Relaxed structures: Pm-3m SrTl(100) on I-42d CuPN2(110)

6 cells of SrTl(100) on 4 of CuPN2(110), with [010] along [001]; the film is strained by +4.0% and −4.9% in the plane and +0.6% along its normal. The learned potential PET-MAD placed the film on the substrate, for up to three pairs of terminations. DFT then relaxed up to 6 Å on each side of the interface, with the rest of the substrate held and the rest of the film rigid, and the same atoms of each slab alone.

The interface (48 Cu, 96 N, 48 P, 18 Sr and 18 Tl atoms), relaxed in r2SCAN+rVV10:
228
Lattice="-5.9265 4.8645 0 -7.9856 -9.729 0 0 0 43.2" pbc="T T F"
N -11.764 -6.481 6.598
N -6.804 -6.481 6.598
N -7.771 -1.616 6.598
N -2.811 -1.616 6.598
Cu -8.216 -7.653 6.891
Cu -9.183 -2.788 6.891
Cu -4.224 -2.788 6.891
Cu -5.191 2.076 6.891
N -9.9 -4.523 7.365
N -4.941 -4.523 7.365
N -5.907 0.342 7.365
N -0.948 0.342 7.365
P -11.354 -5.272 7.455
P -6.395 -5.272 7.455
P -7.362 -0.407 7.455
P -2.402 -0.407 7.455
Cu -10.912 -7.226 8.401
Cu -5.952 -7.226 8.401
N -12.365 -4.361 8.396
N -7.405 -4.361 8.396
Cu -6.919 -2.361 8.401
Cu -1.959 -2.361 8.401
N -8.372 0.503 8.396
N -3.413 0.503 8.396
P -8.961 -4.87 8.669
P -4.001 -4.87 8.669
P -4.968 -0.005 8.669
P -0.008 -0.005 8.669
N -9.046 -6.489 8.935
N -10.013 -1.625 8.935
N -5.053 -1.625 8.935
N -6.02 3.24 8.935
N -8.577 -8.916 9.99
N -9.544 -4.052 9.99
N -4.584 -4.052 9.99
N -5.551 0.813 9.99
P -8.467 -7.292 10.231
Cu -11.436 -4.881 10.214
Cu -6.476 -4.881 10.214
P -9.434 -2.427 10.231
P -4.475 -2.427 10.231
Cu -7.443 -0.016 10.214
Cu -2.483 -0.016 10.214
P -5.441 2.437 10.231
N -6.885 -6.9 10.464
N -7.852 -2.035 10.464
N -2.893 -2.035 10.464
N -3.859 2.829 10.464
N -9.371 -6.888 11.551
N -10.338 -2.023 11.551
N -5.378 -2.023 11.551
N -6.345 2.841 11.551
P -5.989 -7.297 11.785
Cu -8.952 -4.864 11.785
Cu -3.993 -4.864 11.785
P -6.956 -2.432 11.785
P -1.996 -2.432 11.785
Cu -4.96 0 11.785
Cu 0 0 11.785
P -2.963 2.432 11.785
N -12.004 -4.05 12.051
N -7.044 -4.051 12.051
N -8.011 0.814 12.051
N -3.052 0.814 12.051
N -11.521 -6.483 13.092
N -6.561 -6.483 13.092
N -7.528 -1.618 13.092
N -2.568 -1.618 13.092
Cu -8.469 -7.297 13.358
P -11.432 -4.864 13.358
P -6.473 -4.864 13.358
Cu -9.436 -2.432 13.358
Cu -4.476 -2.432 13.358
P -7.439 0 13.358
P -2.48 0 13.358
Cu -5.443 2.432 13.358
N -9.862 -4.462 13.624
N -4.903 -4.462 13.624
N -5.87 0.402 13.624
N -0.91 0.402 13.624
N -12.342 -4.462 14.665
N -7.383 -4.462 14.665
N -8.349 0.402 14.665
N -3.39 0.402 14.665
Cu -5.989 -7.297 14.931
P -8.952 -4.864 14.931
P -3.993 -4.864 14.931
Cu -6.956 -2.432 14.931
Cu -1.996 -2.432 14.931
P -4.96 0 14.931
P 0 0 14.931
Cu -2.963 2.432 14.931
N -9.041 -6.483 15.198
N -10.008 -1.618 15.198
N -5.048 -1.618 15.198
N -6.015 3.246 15.198
N -8.557 -8.915 16.238
N -9.524 -4.05 16.238
N -4.565 -4.051 16.238
N -5.531 0.814 16.238
P -8.469 -7.297 16.505
Cu -11.432 -4.864 16.505
Cu -6.473 -4.864 16.505
P -9.436 -2.432 16.505
P -4.476 -2.432 16.505
Cu -7.439 0 16.505
Cu -2.48 0 16.505
P -5.443 2.432 16.505
N -6.899 -6.895 16.771
N -7.866 -2.03 16.771
N -2.906 -2.03 16.771
N -3.873 2.834 16.771
N -9.379 -6.895 17.811
N -10.346 -2.03 17.811
N -5.386 -2.03 17.811
N -6.353 2.834 17.811
P -5.989 -7.297 18.078
Cu -8.952 -4.864 18.078
Cu -3.993 -4.864 18.078
P -6.956 -2.432 18.078
P -1.996 -2.432 18.078
Cu -4.96 0 18.078
Cu 0 0 18.078
P -2.963 2.432 18.078
N -12.004 -4.05 18.344
N -7.044 -4.051 18.344
N -8.011 0.814 18.344
N -3.052 0.814 18.344
N -11.521 -6.483 19.385
N -6.561 -6.483 19.385
N -7.528 -1.618 19.385
N -2.568 -1.618 19.385
Cu -8.467 -7.289 19.638
P -11.43 -4.862 19.654
P -6.462 -4.858 19.661
Cu -9.434 -2.41 19.654
Cu -4.476 -2.416 19.669
P -7.436 0.005 19.666
P -2.486 0.003 19.665
Cu -5.445 2.442 19.662
N -4.885 -4.455 19.913
N -9.856 -4.447 19.901
N -5.859 0.408 19.913
N -0.908 0.408 19.903
N -12.339 -4.459 20.96
N -7.362 -4.453 20.955
N -8.326 0.414 20.973
N -3.381 0.414 20.978
P -8.923 -4.862 21.197
Cu -11.875 -2.455 21.191
Cu -6.926 -2.466 21.25
P -9.892 0.017 21.231
P -4.957 0.018 21.24
P -0.006 0.004 21.221
Cu -2.969 2.41 21.234
Cu -7.925 2.402 21.257
N -9.056 -6.484 21.444
N -9.994 -1.609 21.484
N -5.056 -1.605 21.498
N -6.047 3.25 21.484
N -8.564 -8.913 22.531
N -9.482 -4.054 22.523
N -4.529 -4.033 22.547
N -5.537 0.829 22.552
P -8.434 -7.284 22.756
P -9.362 -2.42 22.786
P -4.415 -2.401 22.805
P -5.409 2.454 22.791
N -6.858 -6.823 22.922
Cu -11.374 -4.775 22.905
N -7.792 -1.987 23.028
N -2.849 -1.924 23.021
N -3.841 2.951 22.961
Cu -2.456 0.115 23.12
Cu -6.264 -4.817 23.253
Cu -7.324 0.061 23.273
N -9.279 -6.859 24.109
N -10.262 -2.042 24.122
Cu -8.533 -5.026 24.22
N -5.296 -2.013 24.165
N -6.261 2.865 24.174
P -6.024 -7.223 24.359
P -10.94 -7.075 24.429
Cu -13.448 -5.078 24.362
Cu -9.544 -0.249 24.422
P -6.981 -2.352 24.52
P -2.021 -2.258 24.513
Cu -4.591 -0.203 24.505
N -12.005 -3.962 24.64
N -3.244 1.073 24.779
N -7.103 -3.954 24.884
N -8.209 1.024 24.877
Sr -10.146 -3.739 26.27
Sr -4.35 -2.862 26.409
Sr -1.644 0.354 26.41
Sr -4.859 2.525 26.511
Sr -7.046 -5.747 26.666
Sr -7.361 -0.348 26.706
Tl -9.969 -6.469 28.613
Tl -12.811 -4.105 28.644
Tl -10.136 -0.888 28.675
Tl -4.438 -0.127 28.696
Tl -7.636 2.517 28.748
Tl -7.319 -3.139 28.779
Sr -7.1 -6.104 30.582
Sr -10.068 -3.676 30.604
Sr -4.465 -2.909 30.603
Sr -7.348 -0.345 30.647
Sr -1.722 0.461 30.608
Sr -4.738 2.803 30.578
Tl -9.899 -6.49 32.624
Tl -12.862 -4.057 32.624
Tl -7.237 -3.247 32.624
Tl -10.2 -0.814 32.624
Tl -4.575 -0.004 32.624
Tl -7.538 2.429 32.624
Sr -7.085 -6.087 34.586
Sr -10.048 -3.654 34.586
Sr -4.423 -2.843 34.586
Sr -7.386 -0.411 34.586
Sr -1.761 0.4 34.586
Sr -4.724 2.832 34.586
Tl -9.893 -6.497 36.553
Tl -12.856 -4.064 36.553
Tl -7.231 -3.253 36.553
Tl -10.194 -0.821 36.553
Tl -4.569 -0.01 36.553
Tl -7.533 2.422 36.553

The strained slab of Pm-3m SrTl(100) alone (18 Sr and 18 Tl atoms), relaxed in r2SCAN+rVV10:
36
Lattice="-5.9265 4.8645 0 -7.9856 -9.729 0 0 0 23.04" pbc="T T F"
Sr -7.075 -6.071 6.597
Sr -10.039 -3.639 6.597
Sr -4.413 -2.828 6.597
Sr -7.377 -0.396 6.597
Sr -1.752 0.415 6.597
Sr -4.715 2.847 6.597
Tl -9.888 -6.476 8.38
Tl -12.851 -4.044 8.38
Tl -7.226 -3.233 8.38
Tl -10.189 -0.801 8.38
Tl -4.564 0.01 8.38
Tl -7.527 2.442 8.38
Sr -7.074 -6.071 10.516
Sr -10.038 -3.639 10.516
Sr -4.412 -2.828 10.516
Sr -7.376 -0.396 10.516
Sr -1.751 0.415 10.516
Sr -4.714 2.847 10.516
Tl -9.886 -6.475 12.596
Tl -12.849 -4.043 12.596
Tl -7.224 -3.232 12.596
Tl -10.187 -0.8 12.596
Tl -4.562 0.011 12.596
Tl -7.525 2.443 12.596
Sr -7.072 -6.072 14.558
Sr -10.035 -3.64 14.558
Sr -4.41 -2.829 14.558
Sr -7.374 -0.397 14.558
Sr -1.748 0.414 14.558
Sr -4.712 2.846 14.558
Tl -9.88 -6.482 16.525
Tl -12.844 -4.05 16.525
Tl -7.219 -3.239 16.525
Tl -10.182 -0.807 16.525
Tl -4.557 0.004 16.525
Tl -7.52 2.436 16.525

The interface (48 Cu, 96 N, 48 P, 18 Sr and 18 Tl atoms), relaxed in r2SCAN+rVV10:
228
Lattice="-5.9265 4.8645 0 -7.9856 -9.729 0 0 0 43.2" pbc="T T F"
N -11.764 -6.481 6.762
N -6.804 -6.481 6.762
N -7.771 -1.616 6.762
N -2.811 -1.616 6.762
Cu -8.216 -7.653 7.054
Cu -9.183 -2.788 7.054
Cu -4.224 -2.788 7.054
Cu -5.191 2.076 7.054
N -9.9 -4.523 7.528
N -4.941 -4.523 7.528
N -5.907 0.342 7.528
N -0.948 0.342 7.528
P -11.354 -5.272 7.618
P -6.395 -5.272 7.618
P -7.362 -0.407 7.618
P -2.402 -0.407 7.618
Cu -10.912 -7.226 8.565
Cu -5.952 -7.226 8.565
N -12.365 -4.361 8.559
N -7.405 -4.361 8.559
Cu -6.919 -2.361 8.565
Cu -1.959 -2.361 8.565
N -8.372 0.503 8.559
N -3.413 0.503 8.559
P -8.961 -4.87 8.833
P -4.001 -4.87 8.833
P -4.968 -0.005 8.833
P -0.008 -0.005 8.833
N -9.046 -6.489 9.099
N -10.013 -1.625 9.099
N -5.053 -1.625 9.099
N -6.02 3.24 9.099
N -8.577 -8.916 10.154
N -9.544 -4.052 10.154
N -4.584 -4.052 10.154
N -5.551 0.813 10.154
P -8.467 -7.292 10.394
Cu -11.436 -4.881 10.377
Cu -6.476 -4.881 10.377
P -9.434 -2.427 10.394
P -4.475 -2.427 10.394
Cu -7.443 -0.016 10.377
Cu -2.483 -0.016 10.377
P -5.441 2.437 10.394
N -6.885 -6.9 10.627
N -7.852 -2.035 10.627
N -2.893 -2.035 10.627
N -3.859 2.829 10.627
N -9.371 -6.888 11.714
N -10.338 -2.023 11.714
N -5.378 -2.023 11.714
N -6.345 2.841 11.714
P -5.989 -7.297 11.948
Cu -8.952 -4.864 11.948
Cu -3.993 -4.864 11.948
P -6.956 -2.432 11.948
P -1.996 -2.432 11.948
Cu -4.96 0 11.948
Cu 0 0 11.948
P -2.963 2.432 11.948
N -12.004 -4.05 12.214
N -7.044 -4.051 12.214
N -8.011 0.814 12.214
N -3.052 0.814 12.214
N -11.521 -6.483 13.255
N -6.561 -6.483 13.255
N -7.528 -1.618 13.255
N -2.568 -1.618 13.255
Cu -8.469 -7.297 13.521
P -11.432 -4.864 13.521
P -6.473 -4.864 13.521
Cu -9.436 -2.432 13.521
Cu -4.476 -2.432 13.521
P -7.439 0 13.521
P -2.48 0 13.521
Cu -5.443 2.432 13.521
N -9.862 -4.462 13.788
N -4.903 -4.462 13.788
N -5.87 0.402 13.788
N -0.91 0.402 13.788
N -12.342 -4.462 14.828
N -7.383 -4.462 14.828
N -8.349 0.402 14.828
N -3.39 0.402 14.828
Cu -5.989 -7.297 15.095
P -8.952 -4.864 15.095
P -3.993 -4.864 15.095
Cu -6.956 -2.432 15.095
Cu -1.996 -2.432 15.095
P -4.96 0 15.095
P 0 0 15.095
Cu -2.963 2.432 15.095
N -9.041 -6.483 15.361
N -10.008 -1.618 15.361
N -5.048 -1.618 15.361
N -6.015 3.246 15.361
N -8.557 -8.915 16.401
N -9.524 -4.05 16.401
N -4.565 -4.051 16.401
N -5.531 0.814 16.401
P -8.469 -7.297 16.668
Cu -11.432 -4.864 16.668
Cu -6.473 -4.864 16.668
P -9.436 -2.432 16.668
P -4.476 -2.432 16.668
Cu -7.439 0 16.668
Cu -2.48 0 16.668
P -5.443 2.432 16.668
N -6.899 -6.895 16.934
N -7.866 -2.03 16.934
N -2.906 -2.03 16.934
N -3.873 2.834 16.934
N -9.379 -6.895 17.975
N -10.346 -2.03 17.975
N -5.386 -2.03 17.975
N -6.353 2.834 17.975
P -5.989 -7.297 18.241
Cu -8.952 -4.864 18.241
Cu -3.993 -4.864 18.241
P -6.956 -2.432 18.241
P -1.996 -2.432 18.241
Cu -4.96 0 18.241
Cu 0 0 18.241
P -2.963 2.432 18.241
N -12.004 -4.05 18.508
N -7.044 -4.051 18.508
N -8.011 0.814 18.508
N -3.052 0.814 18.508
N -11.521 -6.483 19.548
N -6.561 -6.483 19.548
N -7.528 -1.618 19.548
N -2.568 -1.618 19.548
Cu -8.467 -7.299 19.814
P -11.432 -4.863 19.819
P -6.468 -4.862 19.816
Cu -9.436 -2.427 19.814
Cu -4.472 -2.434 19.795
P -7.426 0.003 19.81
P -2.479 0.004 19.826
Cu -5.44 2.442 19.825
N -9.858 -4.453 20.073
N -4.892 -4.466 20.063
N -5.855 0.417 20.077
N -0.898 0.396 20.073
N -12.34 -4.462 21.136
N -7.372 -4.452 21.128
N -8.338 0.405 21.115
N -3.365 0.412 21.134
Cu -6.002 -7.291 21.403
P -8.95 -4.851 21.391
Cu -6.958 -2.422 21.404
P -9.914 -0.004 21.385
P -4.926 0.007 21.382
P -0.008 -0.005 21.399
Cu -7.913 2.42 21.381
Cu -2.968 2.414 21.404
N -9.057 -6.478 21.637
N -10.004 -1.626 21.647
N -5.032 -1.619 21.612
N -6.023 3.236 21.675
N -8.587 -8.917 22.701
N -9.527 -4.058 22.703
N -4.558 -4.055 22.674
N -5.5 0.784 22.72
P -8.458 -7.287 22.94
P -4.426 -2.449 22.903
Cu -7.399 -0.025 22.916
Cu -11.414 -4.809 23.004
Cu -6.433 -4.82 23.037
P -9.412 -2.437 22.963
P -5.429 2.408 22.982
N -6.894 -6.817 23.19
N -7.841 -2.001 23.212
N -2.861 -1.983 23.181
N -3.86 2.858 23.218
Cu -2.365 0.004 23.483
N -5.318 -2.036 24.233
N -9.346 -6.888 24.279
N -10.304 -2.033 24.296
N -6.33 2.791 24.332
P -10.982 -7.254 24.609
P -6.005 -7.288 24.562
P -6.931 -2.459 24.574
Cu -4.604 -0.208 24.638
N -8.058 0.683 24.611
P -7.941 2.312 24.551
Cu -5.692 4.642 24.604
N -12.105 -4.042 24.687
N -7.095 -4.07 24.759
Cu -8.79 -5.007 24.888
Cu -9.734 -0.175 25.149
N -3.145 0.934 25.104
Tl -6.798 -0.222 26.316
Tl -8.484 -8.052 26.367
Tl -3.986 -2.519 26.439
Tl -11.283 -5.375 26.453
Tl -6.203 -5.316 26.566
Tl -9.207 -2.876 26.604
Sr -3.697 0.803 27.628
Sr -6.638 3.191 27.567
Sr -12.096 -3.173 28.75
Sr -6.393 -2.435 28.717
Sr -9.439 -0.046 28.682
Sr -9.083 -5.64 28.757
Tl -12.174 -6.288 30.191
Tl -3.375 -1.809 30.218
Tl -1.165 0.947 30.212
Tl -6.445 0.632 30.269
Tl -9.239 -2.826 30.633
Tl -6.286 -5.237 30.672
Sr -9.099 -5.655 32.478
Sr -12.062 -3.223 32.478
Sr -6.437 -2.412 32.478
Sr -9.4 0.02 32.478
Sr -3.775 0.831 32.478
Sr -6.738 3.263 32.478
Tl -8.951 -8.492 34.612
Tl -11.914 -6.06 34.612
Tl -6.289 -5.249 34.612
Tl -9.252 -2.817 34.612
Tl -3.627 -2.006 34.612
Tl -6.59 0.426 34.612
Sr -9.102 -5.661 36.461
Sr -12.066 -3.228 36.461
Sr -6.44 -2.418 36.461
Sr -9.404 0.015 36.461
Sr -3.779 0.825 36.461
Sr -6.742 3.258 36.461

The strained slab of Pm-3m SrTl(100) alone (18 Sr and 18 Tl atoms), relaxed in r2SCAN+rVV10:
36
Lattice="-5.9265 4.8645 0 -7.9856 -9.729 0 0 0 23.04" pbc="T T F"
Tl -9.206 -8.417 6.577
Tl -11.689 -6.369 6.577
Tl -6.289 -4.866 6.612
Tl -8.794 -2.833 6.619
Tl -3.894 -1.942 6.687
Tl -6.387 0.081 6.682
Sr -11.992 -3.228 8.032
Sr -6.7 3.212 8.188
Sr -9.339 0 8.363
Sr -9.031 -5.667 8.622
Sr -3.729 0.794 8.743
Sr -6.383 -2.441 8.882
Tl -8.703 -8.624 10.367
Tl -11.995 -5.919 10.368
Tl -6.123 -5.46 10.416
Tl -9.396 -2.774 10.416
Tl -3.401 -2.127 10.466
Tl -6.658 0.546 10.467
Sr -9.046 -5.681 12.553
Sr -12.009 -3.249 12.553
Sr -6.384 -2.438 12.553
Sr -9.347 -0.006 12.553
Sr -3.722 0.805 12.553
Sr -6.685 3.237 12.553
Tl -8.898 -8.518 14.687
Tl -11.861 -6.086 14.687
Tl -6.236 -5.275 14.687
Tl -9.199 -2.843 14.687
Tl -3.574 -2.032 14.687
Tl -6.537 0.4 14.687
Sr -9.049 -5.686 16.536
Sr -12.012 -3.254 16.536
Sr -6.387 -2.443 16.536
Sr -9.351 -0.011 16.536
Sr -3.725 0.8 16.536
Sr -6.689 3.232 16.536
